Relaxed structures from a DFT study of the reaction Si3H8(g) + H* → Si2H5* + SiH4(g) (exchange with a surface group; the molecule's Si atom gives one of its own H atoms to the leaving group, and takes the surface's) at a surface Si atom on H-covered Si(110)

They can include metastable forms and reference structures, such as a clean host or a free molecule. Learned potentials proposed many of the starting structures, and made any amorphous part.

A slab (H32Si63), relaxed in r2SCAN+rVV10 with the first 24 atoms held:
95
Lattice="11.5311 0 0 0 10.8716 0 0 0 27.5" pbc="T T F"
H 0 0.499 6
H 3.844 0.499 6
H 7.687 0.499 6
H 1.922 3.578 6
H 5.766 3.578 6
H 9.609 3.578 6
H 0 5.934 6
H 3.844 5.934 6
H 7.687 5.934 6
H 1.922 9.014 6
H 5.766 9.014 6
H 9.609 9.014 6
Si 0 1.359 7.217
Si 3.844 1.359 7.217
Si 7.687 1.359 7.217
Si 1.922 2.718 7.217
Si 5.766 2.718 7.217
Si 9.609 2.718 7.217
Si 0 6.795 7.217
Si 3.844 6.795 7.217
Si 7.687 6.795 7.217
Si 1.922 8.154 7.217
Si 5.766 8.154 7.217
Si 9.609 8.154 7.217
Si 0 0 9.13
Si 3.843 0 9.13
Si 7.687 -0.001 9.13
Si 1.921 4.077 9.13
Si 5.765 4.077 9.13
Si 9.609 4.077 9.13
Si 0 5.435 9.13
Si 3.843 5.434 9.129
Si 7.687 5.434 9.127
Si 1.921 9.514 9.13
Si 5.765 9.514 9.129
Si 9.609 9.514 9.13
Si 3.844 1.358 11.05
Si 11.53 1.358 11.049
Si 1.921 2.716 11.048
Si 5.765 2.717 11.049
Si 9.608 2.717 11.048
Si 0 6.796 11.047
Si 3.843 6.796 11.045
Si 7.687 6.797 11.04
Si 1.922 8.156 11.049
Si 5.765 8.155 11.047
Si 9.609 8.155 11.048
Si 7.687 1.357 11.051
Si 3.845 0.001 12.972
Si 7.687 -0.001 12.974
Si 11.529 0 12.97
Si 1.921 4.075 12.967
Si 5.765 4.079 12.967
Si 9.608 4.078 12.965
Si 0 5.435 12.965
Si 3.842 5.436 12.962
Si 7.686 5.438 12.956
Si 1.921 9.514 12.969
Si 5.765 9.509 12.97
Si 9.608 9.509 12.972
Si 3.847 1.371 14.882
Si 7.688 1.373 14.882
Si 11.53 1.37 14.879
Si 1.922 2.71 14.879
Si 5.767 2.717 14.882
Si 9.61 2.715 14.878
Si 0.002 6.796 14.879
Si 3.835 6.797 14.874
Si 7.686 6.801 14.867
Si 1.919 8.145 14.878
Si 5.759 8.138 14.881
Si 9.612 8.139 14.884
H 3.849 0.497 16.096
H 7.687 0.5 16.096
H 11.527 0.497 16.093
H 1.921 3.584 16.091
H 5.77 3.595 16.094
H 9.614 3.595 16.087
H 0.008 5.919 16.089
H 3.821 5.911 16.078
H 7.682 5.891 16.053
H 1.922 9.015 16.094
H 5.755 9.023 16.086
H 9.616 9.017 16.093
H 5.656 6.551 17.707
H 7.882 9.512 17.872
H 9.463 6.3 18.008
H 8.24 4.263 18.437
H 5.7 9.985 18.792
Si 8.463 5.658 18.9
Si 6.466 6.878 18.912
Si 6.93 9.168 18.96
H 5.664 6.504 20.109
H 9.025 5.62 20.275
H 7.561 9.517 20.26

A slab (H32Si63), relaxed in r2SCAN+rVV10 with the first 24 atoms held:
95
Lattice="11.5311 0 0 0 10.8716 0 0 0 27.5" pbc="T T F"
H 0 0.499 6
H 3.844 0.499 6
H 7.687 0.499 6
H 1.922 3.578 6
H 5.766 3.578 6
H 9.609 3.578 6
H 0 5.934 6
H 3.844 5.934 6
H 7.687 5.934 6
H 1.922 9.014 6
H 5.766 9.014 6
H 9.609 9.014 6
Si 0 1.359 7.217
Si 3.844 1.359 7.217
Si 7.687 1.359 7.217
Si 1.922 2.718 7.217
Si 5.766 2.718 7.217
Si 9.609 2.718 7.217
Si 0 6.795 7.217
Si 3.844 6.795 7.217
Si 7.687 6.795 7.217
Si 1.922 8.154 7.217
Si 5.766 8.154 7.217
Si 9.609 8.154 7.217
Si 0 0 9.13
Si 3.844 0 9.13
Si 7.688 0 9.131
Si 1.922 4.077 9.13
Si 5.766 4.077 9.131
Si 9.61 4.077 9.13
Si 0 5.435 9.13
Si 3.844 5.435 9.129
Si 7.688 5.435 9.128
Si 1.922 9.514 9.13
Si 5.766 9.514 9.13
Si 9.61 9.514 9.13
Si 0 1.359 11.05
Si 1.923 2.716 11.049
Si 9.609 2.717 11.049
Si 0.001 6.796 11.048
Si 3.844 6.796 11.046
Si 7.689 6.797 11.044
Si 1.923 8.156 11.05
Si 5.766 8.155 11.048
Si 9.611 8.155 11.05
Si 3.845 1.358 11.051
Si 7.688 1.357 11.052
Si 5.767 2.717 11.051
Si 0 0.001 12.972
Si 3.847 0.001 12.973
Si 7.688 0 12.975
Si 1.924 4.075 12.968
Si 5.767 4.079 12.97
Si 9.61 4.078 12.967
Si 0.002 5.435 12.966
Si 3.844 5.436 12.963
Si 7.689 5.439 12.962
Si 1.923 9.515 12.971
Si 5.767 9.509 12.972
Si 9.611 9.511 12.973
Si 0.002 1.371 14.882
Si 3.85 1.37 14.884
Si 7.69 1.372 14.885
Si 1.926 2.711 14.882
Si 5.77 2.717 14.885
Si 9.612 2.715 14.881
Si 0.004 6.796 14.88
Si 3.838 6.797 14.877
Si 7.69 6.804 14.875
Si 1.921 8.145 14.88
Si 5.761 8.138 14.883
Si 9.616 8.141 14.885
H 3.85 0.495 16.097
H 7.688 0.498 16.098
H 11.53 0.496 16.095
H 1.929 3.587 16.093
H 5.771 3.596 16.097
H 9.614 3.595 16.091
H 0.011 5.918 16.09
H 3.824 5.912 16.081
H 7.691 5.899 16.065
H 1.923 9.015 16.096
H 5.752 9.026 16.086
H 9.625 9.016 16.096
H 5.663 6.517 17.761
H 7.883 9.502 17.826
H 9.47 6.293 18.074
H 8.267 4.265 18.601
H 5.707 10.002 18.745
Si 6.937 9.187 18.926
Si 8.475 5.683 18.996
Si 6.472 6.895 18.951
H 5.672 6.568 20.164
H 7.575 9.568 20.213
H 9.037 5.713 20.372

A slab (H32Si63), relaxed in r2SCAN+rVV10 with the first 24 atoms held:
95
Lattice="11.5311 0 0 0 10.8716 0 0 0 27.5" pbc="T T F"
H 0 0.499 6
H 3.844 0.499 6
H 7.687 0.499 6
H 1.922 3.578 6
H 5.766 3.578 6
H 9.609 3.578 6
H 0 5.934 6
H 3.844 5.934 6
H 7.687 5.934 6
H 1.922 9.014 6
H 5.766 9.014 6
H 9.609 9.014 6
Si 0 1.359 7.217
Si 3.844 1.359 7.217
Si 7.687 1.359 7.217
Si 1.922 2.718 7.217
Si 5.766 2.718 7.217
Si 9.609 2.718 7.217
Si 0 6.795 7.217
Si 3.844 6.795 7.217
Si 7.687 6.795 7.217
Si 1.922 8.154 7.217
Si 5.766 8.154 7.217
Si 9.609 8.154 7.217
Si 7.687 -0.001 9.131
Si 1.921 4.078 9.13
Si 5.766 4.078 9.129
Si 9.609 4.078 9.129
Si -0.001 5.435 9.13
Si 3.844 5.436 9.13
Si 7.687 5.435 9.13
Si 1.922 9.513 9.13
Si 5.766 9.513 9.13
Si 9.608 9.513 9.13
Si 0 10.87 9.13
Si 3.844 10.87 9.128
Si 0 1.359 11.048
Si 3.843 1.359 11.044
Si 1.921 2.718 11.048
Si 5.765 2.717 11.046
Si 9.609 2.718 11.046
Si 3.845 6.795 11.05
Si 11.53 6.796 11.048
Si 1.922 8.151 11.047
Si 9.607 8.154 11.049
Si 7.687 1.359 11.05
Si 7.686 6.793 11.05
Si 5.767 8.155 11.05
Si 7.687 0.008 12.976
Si 1.921 4.078 12.968
Si 5.764 4.073 12.967
Si 9.61 4.078 12.963
Si -0.001 5.438 12.968
Si 3.844 5.436 12.97
Si 7.685 5.434 12.972
Si 1.921 9.508 12.966
Si 5.767 9.515 12.97
Si 9.606 9.514 12.969
Si 0 10.868 12.965
Si 3.842 10.868 12.96
Si 0.001 1.363 14.874
Si 3.836 1.359 14.87
Si 7.69 1.38 14.891
Si 1.92 2.707 14.876
Si 5.754 2.705 14.879
Si 9.619 2.715 14.873
Si 3.846 6.802 14.883
Si 7.686 6.803 14.883
Si 11.53 6.803 14.88
Si 1.922 8.144 14.88
Si 5.765 8.149 14.882
Si 9.608 8.147 14.88
H 3.824 0.473 16.073
H 7.7 0.499 16.1
H 11.527 0.492 16.09
H 1.923 3.577 16.092
H 5.726 3.598 16.077
H 9.651 3.598 16.078
H 3.848 5.928 16.096
H 7.686 5.929 16.098
H 11.528 5.929 16.093
H 1.922 9.02 16.091
H 5.766 9.029 16.092
H 9.608 9.025 16.089
H 7.922 3.782 17.649
H 5.468 1.062 17.882
H 5.883 4.599 18.639
Si 7.036 3.679 18.84
Si 6.28 1.478 19.053
H 7.441 0.559 19.178
H 5.446 1.353 20.276
H 8.765 5.705 20.592
Si 8.247 4.32 20.732
H 9.4 3.402 20.922
H 7.388 4.254 21.942

A slab (H28Si62), relaxed in r2SCAN+rVV10 with the first 24 atoms held:
90
Lattice="11.5311 0 0 0 10.8716 0 0 0 27.5" pbc="T T F"
H 0 0.499 6
H 3.844 0.499 6
H 7.687 0.499 6
H 1.922 3.578 6
H 5.766 3.578 6
H 9.609 3.578 6
H 0 5.934 6
H 3.844 5.934 6
H 7.687 5.934 6
H 1.922 9.014 6
H 5.766 9.014 6
H 9.609 9.014 6
Si 0 1.359 7.217
Si 3.844 1.359 7.217
Si 7.687 1.359 7.217
Si 1.922 2.718 7.217
Si 5.766 2.718 7.217
Si 9.609 2.718 7.217
Si 0 6.795 7.217
Si 3.844 6.795 7.217
Si 7.687 6.795 7.217
Si 1.922 8.154 7.217
Si 5.766 8.154 7.217
Si 9.609 8.154 7.217
Si 0.001 -0.001 9.128
Si 3.845 0.001 9.129
Si 7.685 0.002 9.132
Si 1.923 4.078 9.128
Si 5.765 4.073 9.142
Si 9.609 4.076 9.129
Si 0 5.433 9.128
Si 3.845 5.434 9.13
Si 7.686 5.43 9.122
Si 1.923 9.514 9.13
Si 5.765 9.514 9.129
Si 9.608 9.516 9.129
Si 0.003 1.361 11.044
Si 3.846 1.359 11.049
Si 1.925 2.719 11.045
Si 9.61 2.716 11.048
Si 3.844 6.794 11.048
Si 7.687 6.795 11.03
Si 11.53 6.793 11.045
Si 1.92 8.149 11.045
Si 5.766 8.152 11.046
Si 9.609 8.152 11.044
Si 7.685 1.362 11.052
Si 5.764 2.723 11.08
Si 7.692 5.439 12.944
Si 0.001 0.001 12.961
Si 1.922 4.077 12.965
Si 5.764 4.093 13.012
Si 9.61 4.076 12.966
Si 0 5.436 12.967
Si 3.839 5.443 12.974
Si 1.918 9.508 12.963
Si 5.768 9.506 12.969
Si 9.612 9.516 12.96
Si 3.841 10.859 12.957
Si 7.688 10.87 12.967
Si 7.706 6.811 14.838
Si -0.001 1.366 14.872
Si 3.852 1.358 14.857
Si 7.682 1.365 14.877
Si 1.925 2.702 14.868
Si 5.767 2.721 14.934
Si 9.606 2.708 14.877
Si 0.004 6.802 14.878
Si 3.842 6.812 14.883
Si 5.774 8.139 14.884
Si 1.92 8.152 14.881
Si 9.621 8.154 14.87
H 7.749 5.887 16.008
H 0 0.491 16.084
H 3.846 0.492 16.076
H 7.688 0.493 16.091
H 1.909 3.581 16.077
H 9.605 3.582 16.091
H 3.834 5.932 16.092
H 11.527 5.931 16.093
H 1.913 9.031 16.09
H 5.789 9.014 16.096
H 9.608 9.022 16.087
Si 5.511 3.447 17.164
H 4.059 3.705 17.382
H 5.816 2.179 17.894
H 6.224 6.487 17.941
H 8.123 5.005 18.232
Si 6.648 5.122 18.341
H 6.266 4.914 19.764
